Relaxed surfaces of MoTiGa2MnRu3 (Cmme)

Miller indices refer to the conventional cell with roughly a = 8.6 Å, b = 8.6 Å, c = 6.0 Å. A slab's termination, or an adsorbate's site, needn't be the most stable one. Unless it was free, the lattice is the bulk crystal's, which may come from another functional.

A (010) slab (24 Ga, 12 Mn, 12 Mo, 36 Ru and 12 Ti atoms), relaxed in r2SCAN with the first 32 atoms held:
96
Lattice="8.6066 0 0 0 12.1681 0 0 0 25.3886" pbc="T T F"
Ga 2.152 0 11.625
Ga 6.455 0 11.625
Mn 0 1.493 11.625
Ru 4.303 1.507 11.625
Ti 2.152 3.042 11.625
Ti 6.455 3.042 11.625
Ru 0 4.577 11.625
Mn 4.303 4.591 11.625
Ga 2.152 6.084 11.625
Ga 6.455 6.084 11.625
Mn 0 7.577 11.625
Ru 4.303 7.591 11.625
Ti 2.152 9.126 11.625
Ti 6.455 9.126 11.625
Ru 0 10.661 11.625
Mn 4.303 10.675 11.625
Mo 0 0 13.763
Mo 4.303 0 13.763
Ru 2.152 1.513 13.763
Ru 6.455 1.513 13.763
Ga 0 3.042 13.763
Ga 4.303 3.042 13.763
Ru 2.152 4.571 13.763
Ru 6.455 4.571 13.763
Mo 0 6.084 13.763
Mo 4.303 6.084 13.763
Ru 2.152 7.597 13.763
Ru 6.455 7.597 13.763
Ga 0 9.126 13.763
Ga 4.303 9.126 13.763
Ru 2.152 10.655 13.763
Ru 6.455 10.655 13.763
Ga 2.152 0 7.207
Ga 6.455 0 7.207
Ga 2.152 6.084 7.207
Ga 6.455 6.084 7.207
Mn 4.303 1.427 7.284
Mn 0 4.657 7.284
Mn 4.303 7.511 7.284
Mn 0 10.741 7.284
Ru 0 1.457 7.457
Ti 2.152 3.042 7.469
Ti 6.455 3.042 7.469
Ru 4.303 4.627 7.457
Ru 0 7.541 7.457
Ti 2.152 9.126 7.469
Ti 6.455 9.126 7.469
Ru 4.303 10.711 7.457
Mo 0 0.011 9.474
Ru 2.181 1.516 9.474
Ru 6.426 1.516 9.474
Ga 0 3.039 9.481
Ga 4.303 3.045 9.481
Ru 2.123 4.568 9.474
Ru 6.484 4.568 9.474
Mo 0 6.095 9.474
Mo 4.303 6.073 9.474
Ru 2.181 7.6 9.474
Ru 6.426 7.6 9.474
Ga 0 9.123 9.481
Ga 4.303 9.129 9.481
Ru 2.123 10.652 9.474
Ru 6.484 10.652 9.474
Mo 4.303 12.157 9.474
Ga 2.152 0 15.903
Ga 6.455 0 15.903
Ru 0 1.497 15.923
Ti 2.152 3.042 15.924
Ti 6.455 3.042 15.924
Ru 4.303 4.587 15.923
Ga 2.152 6.084 15.903
Ga 6.455 6.084 15.903
Ru 0 7.581 15.923
Ti 2.152 9.126 15.924
Ti 6.455 9.126 15.924
Ru 4.303 10.671 15.923
Mn 4.303 1.497 15.952
Mn 0 4.587 15.952
Mn 4.303 7.581 15.952
Mn 0 10.671 15.952
Ru 2.194 1.569 17.922
Ru 6.412 1.569 17.922
Ru 2.109 4.515 17.922
Ru 6.498 4.515 17.922
Ru 2.194 7.653 17.922
Ru 6.412 7.653 17.922
Ru 2.109 10.599 17.922
Ru 6.498 10.599 17.922
Mo 4.303 0.007 17.968
Mo 0 6.077 17.968
Mo 4.303 6.091 17.968
Mo 0 12.161 17.968
Ga 0 3.012 18.247
Ga 4.303 3.072 18.247
Ga 0 9.096 18.247
Ga 4.303 9.156 18.247

A (100) slab (24 Ga, 12 Mn, 12 Mo, 36 Ru and 12 Ti atoms), relaxed in r2SCAN with the first 32 atoms held:
96
Lattice="8.5509 0 0 0 12.1681 0 0 0 25.4582" pbc="T T F"
Ga 2.138 0 11.653
Ga 6.413 0 11.653
Ru 0 1.513 11.653
Ru 4.275 1.513 11.653
Ti 2.138 3.042 11.653
Ti 6.413 3.042 11.653
Ru 0 4.571 11.653
Ru 4.275 4.571 11.653
Ga 2.138 6.084 11.653
Ga 6.413 6.084 11.653
Ru 0 7.597 11.653
Ru 4.275 7.597 11.653
Ti 2.138 9.126 11.653
Ti 6.413 9.126 11.653
Ru 0 10.655 11.653
Ru 4.275 10.655 11.653
Mo 0 0 13.805
Mo 4.275 0 13.805
Mn 2.138 1.493 13.805
Ru 6.413 1.507 13.805
Ga 0 3.042 13.805
Ga 4.275 3.042 13.805
Ru 2.138 4.577 13.805
Mn 6.413 4.591 13.805
Mo 0 6.084 13.805
Mo 4.275 6.084 13.805
Mn 2.138 7.577 13.805
Ru 6.413 7.591 13.805
Ga 0 9.126 13.805
Ga 4.275 9.126 13.805
Ru 2.138 10.661 13.805
Mn 6.413 10.675 13.805
Ga 2.138 0.037 7.097
Ga 6.413 6.047 7.097
Ga 2.138 6.121 7.097
Ga 6.413 12.131 7.097
Ti 2.138 2.941 7.332
Ti 6.413 3.143 7.332
Ti 2.138 9.025 7.332
Ti 6.413 9.227 7.332
Ru 4.32 1.476 7.486
Ru 8.507 1.476 7.486
Ru 0.044 4.609 7.486
Ru 4.231 4.609 7.486
Ru 4.32 7.56 7.486
Ru 8.507 7.56 7.486
Ru 0.044 10.693 7.486
Ru 4.231 10.693 7.486
Mo 0 0 9.473
Mo 4.275 0 9.473
Ru 2.138 1.528 9.48
Mn 6.413 1.461 9.453
Ga 0 3.042 9.512
Ga 4.275 3.042 9.512
Mn 2.138 4.623 9.453
Ru 6.413 4.556 9.48
Mo 0 6.084 9.473
Mo 4.275 6.084 9.473
Mn 6.413 7.545 9.453
Ru 2.138 7.612 9.48
Ga 0 9.126 9.512
Ga 4.275 9.126 9.512
Ru 6.413 10.64 9.48
Mn 2.138 10.707 9.453
Ga 6.413 0.009 15.977
Ru 4.278 1.527 15.967
Ru 8.548 1.527 15.967
Ti 6.413 3.026 16.012
Ti 2.138 3.059 16.012
Ru 0.003 4.557 15.967
Ru 4.273 4.557 15.967
Ga 2.138 6.075 15.977
Ga 6.413 6.093 15.977
Ru 4.278 7.611 15.967
Ru 8.548 7.611 15.967
Ti 2.138 9.143 16.012
Ti 6.413 9.11 16.012
Ru 0.003 10.641 15.967
Ru 4.273 10.641 15.967
Ga 2.138 12.159 15.977
Mo 0 0 18.02
Mo 4.275 0 18.02
Ru 2.138 1.539 18.03
Ru 6.413 4.545 18.03
Mo 0 6.084 18.02
Mo 4.275 6.084 18.02
Ru 2.138 7.623 18.03
Ru 6.413 10.629 18.03
Mn 6.413 1.466 18.247
Ga 0 3.042 18.237
Ga 4.275 3.042 18.237
Mn 2.138 4.618 18.247
Mn 6.413 7.55 18.247
Ga 0 9.126 18.237
Ga 4.275 9.126 18.237
Mn 2.138 10.702 18.247

A (111) slab (24 Ga, 12 Mn, 12 Mo, 36 Ru and 12 Ti atoms), relaxed in r2SCAN with the first 32 atoms held:
96
Lattice="8.5915 0 0 0.0556 12.1321 0 0 0 25.4684" pbc="T T F"
Mn 4.302 1.487 11.646
Mn 4.33 7.553 11.646
Ru 0.031 1.487 11.671
Mo 2.181 3.003 11.665
Ti 6.477 3.003 11.665
Mn 0.06 4.52 11.685
Ru 4.33 4.52 11.66
Ga 2.195 6.036 11.665
Ga 6.49 6.036 11.665
Ru 0.059 7.553 11.671
Mo 2.209 9.069 11.665
Ti 6.504 9.069 11.665
Mn 0.087 10.586 11.685
Ru 4.358 10.586 11.66
Ga 2.223 12.102 11.665
Ga 6.518 12.102 11.665
Ru 2.175 1.477 13.808
Ru 6.486 1.477 13.823
Ga 0.039 2.994 13.813
Ga 4.335 2.994 13.813
Ru 2.184 4.51 13.803
Ru 6.495 4.51 13.819
Mo 0.053 6.027 13.813
Ti 4.349 6.027 13.813
Ru 2.203 7.543 13.808
Ru 6.513 7.543 13.823
Ga 0.067 9.06 13.813
Ga 4.363 9.06 13.813
Ru 2.212 10.576 13.803
Ru 6.523 10.576 13.819
Mo 0.081 12.093 13.813
Ti 4.377 12.093 13.813
Ga 6.444 0.009 7.212
Ga 6.471 6.075 7.212
Ga 2.155 0.006 7.271
Mn 8.556 1.498 7.296
Mn 4.37 4.536 7.286
Ga 2.183 6.072 7.271
Mn 8.584 7.564 7.296
Mn 4.398 10.602 7.286
Mo 6.495 3.029 7.446
Mo 6.523 9.095 7.446
Ru 4.308 1.484 7.471
Ti 2.143 3.036 7.464
Ru 0.024 4.617 7.463
Ru 4.336 7.55 7.471
Ti 2.171 9.102 7.464
Ru 0.052 10.683 7.463
Ru 2.153 1.507 9.524
Ru 6.476 1.507 9.505
Ga 0.03 3.03 9.508
Ga 4.318 3.027 9.51
Ru 2.202 4.548 9.516
Ru 6.455 4.545 9.495
Ti 0.038 6.057 9.492
Mo 4.339 6.05 9.467
Ru 2.181 7.573 9.524
Ru 6.504 7.573 9.505
Ga 0.057 9.096 9.508
Ga 4.346 9.093 9.51
Ru 2.23 10.614 9.516
Ru 6.483 10.611 9.495
Ti 0.066 12.123 9.492
Mo 4.367 12.117 9.467
Ga 6.501 6.007 15.944
Ga 6.529 12.073 15.944
Ru 4.323 1.446 15.979
Mn 8.596 1.484 16.011
Ti 2.198 2.983 15.963
Mo 6.456 2.985 16.002
Ru 0.044 4.504 15.982
Mn 4.363 4.491 16.022
Ga 2.184 6.007 15.958
Ru 4.351 7.512 15.979
Mn 8.624 7.55 16.011
Ti 2.226 9.049 15.963
Mo 6.483 9.051 16.002
Ru 0.071 10.57 15.982
Mn 4.39 10.557 16.022
Ga 2.211 12.073 15.958
Ru 2.137 1.512 17.964
Ru 6.529 1.465 17.971
Ru 2.218 4.395 17.978
Ru 6.458 4.451 17.982
Mo 4.296 5.988 18.014
Ru 6.557 7.531 17.971
Ru 2.165 7.578 17.964
Ru 2.245 10.461 17.978
Ru 6.485 10.517 17.982
Mo 4.324 12.054 18.014
Ti 0.102 5.868 18.152
Ti 0.13 11.934 18.152
Ga 4.348 2.92 18.332
Ga 0.024 2.983 18.338
Ga 0.052 9.049 18.338
Ga 4.376 8.986 18.332

A (001) slab (16 Ga, 8 Mn, 8 Mo, 24 Ru and 8 Ti atoms), relaxed in r2SCAN with the first 32 atoms held:
64
Lattice="8.5509 0 0 0 8.6066 0 0 0 25.3394" pbc="T T F"
Mn 2.138 0 10.357
Ru 6.413 0 10.371
Ru 0 2.152 10.377
Ru 4.275 2.152 10.377
Ru 2.138 4.303 10.371
Mn 6.413 4.303 10.357
Ru 0 6.455 10.377
Ru 4.275 6.455 10.377
Ga 0 0 11.905
Ga 4.275 0 11.905
Ti 2.138 2.152 11.905
Ti 6.413 2.152 11.905
Ga 0 4.303 11.905
Ga 4.275 4.303 11.905
Ti 2.138 6.455 11.905
Ti 6.413 6.455 11.905
Ru 2.138 0 13.44
Ru 0 2.152 13.434
Ru 4.275 2.152 13.434
Ru 6.413 4.303 13.44
Ru 0 6.455 13.434
Ru 4.275 6.455 13.434
Mn 6.413 0 13.454
Mn 2.138 4.303 13.454
Mo 0 0 14.947
Mo 4.275 0 14.947
Ga 2.138 2.152 14.947
Ga 6.413 2.152 14.947
Mo 0 4.303 14.947
Mo 4.275 4.303 14.947
Ga 2.138 6.455 14.947
Ga 6.413 6.455 14.947
Mn 6.413 0 7.077
Mn 2.138 4.303 7.077
Ru 0 2.152 7.488
Ru 4.275 2.152 7.488
Ru 0 6.455 7.488
Ru 4.275 6.455 7.488
Ru 2.138 0 7.571
Ru 6.413 4.303 7.571
Mo 4.292 0 8.769
Mo 8.535 0 8.769
Ga 6.413 2.081 8.84
Ga 2.138 2.222 8.84
Mo 0.016 4.303 8.769
Mo 4.259 4.303 8.769
Ga 2.138 6.385 8.84
Ga 6.413 6.525 8.84
Mn 2.138 0 16.422
Mn 6.413 4.303 16.422
Ru 6.413 0 16.501
Ru 0 2.152 16.512
Ru 4.275 2.152 16.512
Ru 2.138 4.303 16.501
Ru 0 6.455 16.512
Ru 4.275 6.455 16.512
Ti 2.138 2.134 17.914
Ti 6.413 2.169 17.914
Ti 6.413 6.437 17.914
Ti 2.138 6.473 17.914
Ga 0.036 0 17.958
Ga 4.24 0 17.958
Ga 4.311 4.303 17.958
Ga 8.515 4.303 17.958
